Relaxed structures: P42/mnm MoO2(101) on R-3 CaPdF6(01-12)

1 cell of MoO2(101) on 1 of CaPdF6(01-12), with [010] along [2-1-10]; the film is strained by +3.0% and +1.7% in the plane and −1.7% along its normal. The learned potential PET-MAD placed the film on the substrate, for up to three pairs of terminations. DFT then relaxed up to 6 Å on each side of the interface, with the rest of the substrate held and the rest of the film rigid, and the same atoms of each slab alone.

The slab of R-3 CaPdF6(01-12) alone (5 Ca, 30 F and 5 Pd atoms), relaxed in r2SCAN+rVV10:
40
Lattice="5.058 0 0 0 5.7043 0 0 0 32" pbc="T T F"
F 3.435 5.679 6.779
F 1.038 0.579 7.796
F 1.858 3.657 7.77
Pd 2.579 5.327 8.412
Ca 0.094 2.443 8.539
F 4.114 4.363 9.023
F 3.281 1.287 9.055
F 1.732 4.961 10.126
F 0.887 2.137 10.569
F 4.367 0.155 11.613
F 3.529 2.762 11.564
Pd 0 1.829 12.236
Ca 2.529 4.681 12.236
F 0.689 3.507 12.848
F 1.544 0.909 12.896
F 4.203 1.52 13.921
F 3.384 4.38 14.315
F 0.985 4.991 15.339
F 1.84 2.394 15.387
Ca 0 1.219 15.999
Pd 2.529 4.071 15.999
F 3.218 0.045 16.611
F 4.073 3.152 16.659
F 1.674 3.762 17.683
F 0.855 0.919 18.077
F 3.514 1.529 19.102
F 4.369 4.636 19.149
Pd 5.055 0.609 19.753
Ca 2.54 3.457 19.785
F 0.686 2.283 20.363
F 1.528 5.386 20.418
F 4.178 0.305 21.425
F 3.33 3.192 21.872
F 1.761 1.157 22.938
F 0.94 3.785 22.968
Ca 4.963 5.69 23.469
Pd 2.474 2.817 23.581
F 4.012 1.858 24.188
F 3.2 4.479 24.227
F 1.618 2.467 25.21

The strained slab of P42/mnm MoO2(101) alone (10 Mo and 20 O atoms), relaxed in r2SCAN+rVV10:
30
Lattice="5.058 0 0 0 5.7043 0 0 0 24" pbc="T T F"
O 0.67 1.429 6.826
O 0.718 4.281 6.826
Mo 4.626 0.047 7.358
Mo 1.821 2.9 7.358
O 3.064 0.952 7.913
O 3.382 3.804 7.913
O 0.918 2.716 9.055
O 0.468 5.567 9.056
Mo 1.973 1.029 9.777
Mo 4.473 3.88 9.781
O 3.385 2.272 10.297
O 3.06 5.124 10.296
O 0.856 1.44 11.369
O 0.53 4.292 11.371
Mo 4.488 2.691 11.93
Mo 1.959 5.55 11.925
O 3.454 1.021 12.63
O 2.984 3.875 12.635
O 0.466 2.685 13.678
O 0.921 5.54 13.676
Mo 4.554 0.991 14.4
Mo 1.893 3.846 14.4
O 3.064 2.256 14.928
O 3.38 5.109 14.931
O 0.549 1.345 16.099
O 0.836 4.197 16.106
Mo 2.132 2.65 16.534
Mo 4.315 5.5 16.537
O 3.121 1.057 17.227
O 3.325 3.906 17.224
